Relaxed structures: Fm-3m CsH(100) on P-3m1 Ge2Sb2Te5(0001)

5 cells of CsH(100) on 6 of Ge2Sb2Te5(0001), with [011] along [11-20]; the film is strained by −1.2% and −5.0% in the plane and −0.1% along its normal. The learned potential PET-MAD placed the film on the substrate, for up to three pairs of terminations. DFT then relaxed up to 6 Å on each side of the interface, with the rest of the substrate held and the rest of the film rigid, and the same atoms of each slab alone.

The interface (30 Cs, 24 Ge, 30 H, 24 Sb and 60 Te atoms), relaxed in r2SCAN+rVV10:
168
Lattice="4.2433 0 0 0 22.0486 0 0 0 64.8" pbc="T T F"
Te 2.125 1.227 6.841
Te 0.003 4.902 6.841
Te 2.125 8.577 6.841
Te 0.003 12.251 6.841
Te 2.125 15.926 6.841
Te 0.003 19.601 6.841
Sb 0.006 0.004 8.547
Sb 2.127 3.679 8.547
Sb 0.006 7.353 8.547
Sb 2.127 11.028 8.547
Sb 0.006 14.703 8.547
Sb 2.127 18.378 8.547
Te 0.002 2.452 10.562
Te 2.124 6.127 10.562
Te 0.002 9.802 10.562
Te 2.124 13.476 10.562
Te 0.002 17.151 10.562
Te 2.124 20.826 10.562
Ge 2.122 1.225 12.222
Ge 0 4.9 12.222
Ge 2.122 8.575 12.222
Ge 0 12.249 12.222
Ge 2.122 15.924 12.222
Ge 0 19.599 12.222
Te 0 0 13.941
Te 2.122 3.675 13.941
Te 0 7.35 13.941
Te 2.122 11.024 13.941
Te 0 14.699 13.941
Te 2.122 18.374 13.941
Ge 0 2.45 15.66
Ge 2.122 6.125 15.66
Ge 0 9.799 15.66
Ge 2.122 13.474 15.66
Ge 0 17.149 15.66
Ge 2.122 20.824 15.66
Te 2.122 1.225 17.319
Te 0 4.9 17.319
Te 2.122 8.575 17.319
Te 0 12.249 17.319
Te 2.122 15.924 17.319
Te 0 19.599 17.319
Sb 0 0 19.348
Sb 2.122 3.675 19.348
Sb 0 7.35 19.348
Sb 2.122 11.024 19.348
Sb 0 14.699 19.348
Sb 2.122 18.374 19.348
Te 0 2.45 21.051
Te 2.122 6.125 21.051
Te 0 9.799 21.051
Te 2.122 13.474 21.051
Te 0 17.149 21.051
Te 2.122 20.824 21.051
Te 2.122 1.225 24.161
Te 0 4.9 24.161
Te 2.122 8.575 24.161
Te 0 12.249 24.161
Te 2.122 15.924 24.161
Te 0 19.599 24.161
Sb 0 0 25.864
Sb 2.122 3.675 25.864
Sb 0 7.35 25.864
Sb 2.122 11.024 25.864
Sb 0 14.699 25.864
Sb 2.122 18.374 25.864
Te 0 2.45 27.893
Te 2.122 6.125 27.893
Te 0 9.799 27.893
Te 2.122 13.474 27.893
Te 0 17.149 27.893
Te 2.122 20.824 27.893
Ge 2.122 1.225 29.553
Ge 0 4.9 29.553
Ge 2.122 8.575 29.553
Ge 0 12.249 29.553
Ge 2.122 15.924 29.553
Ge 0 19.599 29.553
Te 0 0 31.271
Te 2.122 3.675 31.271
Te 0 7.35 31.271
Te 2.122 11.024 31.271
Te 0 14.699 31.271
Te 2.122 18.374 31.271
Ge 0 2.45 32.99
Ge 2.122 6.125 32.99
Ge 0 9.799 32.99
Ge 2.122 13.474 32.99
Ge 0 17.149 32.99
Ge 2.122 20.824 32.99
Te 2.121 1.212 34.664
Te 4.243 4.894 34.684
Te 2.121 8.568 34.682
Te 0 12.236 34.69
Te 2.121 15.911 34.682
Te 4.243 19.576 34.688
Sb 4.243 0.013 36.658
Sb 2.121 3.675 36.659
Sb 4.243 7.36 36.682
Sb 2.123 11.023 36.697
Sb 0 14.717 36.702
Sb 2.121 18.374 36.691
Te 4.243 2.431 38.387
Te 2.121 6.088 38.371
Te 0.001 9.774 38.442
Te 2.122 13.468 38.408
Te 4.243 17.148 38.445
Te 2.121 20.838 38.366
Cs 2.132 11.237 41.842
Cs 2.127 2.424 41.888
Cs 2.126 15.663 41.854
H 0.007 13.45 42.029
H 0.003 0.198 42.119
H 0.009 4.654 42.103
Cs 2.123 20.012 42.148
Cs 2.134 6.891 42.152
H 0.011 9.072 42.165
H 0.001 17.83 42.166
Cs 0.036 13.447 45.143
Cs 0.039 0.235 45.211
H 2.159 2.427 45.183
Cs 0.036 4.616 45.208
H 2.158 6.84 45.243
Cs 0.034 9.072 45.242
H 2.157 11.251 45.171
H 2.16 15.647 45.169
Cs 0.041 17.828 45.242
H 2.162 20.057 45.244
H 0.04 0.227 48.367
Cs 2.162 2.432 48.367
H 0.04 4.637 48.367
Cs 2.162 6.842 48.367
H 0.04 9.046 48.367
Cs 2.162 11.251 48.367
H 0.04 13.456 48.367
Cs 2.162 15.661 48.367
H 0.04 17.866 48.367
Cs 2.162 20.071 48.367
Cs 0.04 0.227 51.523
H 2.162 2.432 51.523
Cs 0.04 4.637 51.523
H 2.162 6.842 51.523
Cs 0.04 9.046 51.523
H 2.162 11.251 51.523
Cs 0.04 13.456 51.523
H 2.162 15.661 51.523
Cs 0.04 17.866 51.523
H 2.162 20.071 51.523
H 0.038 0.231 54.723
Cs 2.171 2.439 54.689
H 0.038 4.641 54.723
Cs 2.171 6.849 54.689
H 0.038 9.05 54.723
Cs 2.171 11.259 54.689
H 0.038 13.46 54.723
Cs 2.171 15.668 54.689
H 0.038 17.87 54.723
Cs 2.171 20.078 54.689
H 2.151 2.425 57.748
H 2.151 6.834 57.748
H 2.151 11.244 57.748
H 2.151 15.654 57.748
H 2.151 20.064 57.748
Cs 0.038 0.223 57.854
Cs 0.038 4.633 57.854
Cs 0.038 9.043 57.854
Cs 0.038 13.453 57.854
Cs 0.038 17.862 57.854

The strained slab of Fm-3m CsH(100) alone (30 Cs and 30 H atoms), relaxed in r2SCAN+rVV10:
60
Lattice="4.2433 0 0 0 22.0486 0 0 0 30.24" pbc="T T F"
Cs 2.176 2.436 7.216
Cs 2.162 6.847 7.182
Cs 2.162 11.252 7.202
Cs 2.165 15.662 7.193
Cs 2.175 20.077 7.19
H 0.033 0.229 7.33
H 0.037 4.64 7.326
H 0.03 9.044 7.315
H 0.029 13.457 7.322
H 0.036 17.869 7.303
H 2.139 2.434 10.344
H 2.141 6.848 10.343
H 2.144 11.256 10.349
H 2.145 15.668 10.345
H 2.153 20.069 10.347
Cs 0.028 0.217 10.405
Cs 0.03 4.637 10.397
Cs 0.023 9.041 10.398
Cs 0.038 13.459 10.403
Cs 0.032 17.863 10.399
H 0.058 0.239 13.57
Cs 2.18 2.444 13.57
H 0.058 4.649 13.57
Cs 2.18 6.854 13.57
H 0.058 9.058 13.57
Cs 2.18 11.263 13.57
H 0.058 13.468 13.57
Cs 2.18 15.673 13.57
H 0.058 17.878 13.57
Cs 2.18 20.083 13.57
Cs 0.058 0.239 16.726
H 2.18 2.444 16.726
Cs 0.058 4.649 16.726
H 2.18 6.854 16.726
Cs 0.058 9.058 16.726
H 2.18 11.263 16.726
Cs 0.058 13.468 16.726
H 2.18 15.673 16.726
Cs 0.058 17.878 16.726
H 2.18 20.083 16.726
H 0.056 0.243 19.926
Cs 2.19 2.451 19.893
H 0.056 4.653 19.926
Cs 2.19 6.861 19.893
H 0.056 9.062 19.926
Cs 2.19 11.271 19.893
H 0.056 13.472 19.926
Cs 2.19 15.68 19.893
H 0.056 17.882 19.926
Cs 2.19 20.09 19.893
H 2.169 2.437 22.952
H 2.169 6.846 22.952
H 2.169 11.256 22.952
H 2.169 15.666 22.952
H 2.169 20.076 22.952
Cs 0.056 0.235 23.058
Cs 0.056 4.645 23.058
Cs 0.056 9.055 23.058
Cs 0.056 13.464 23.058
Cs 0.056 17.874 23.058
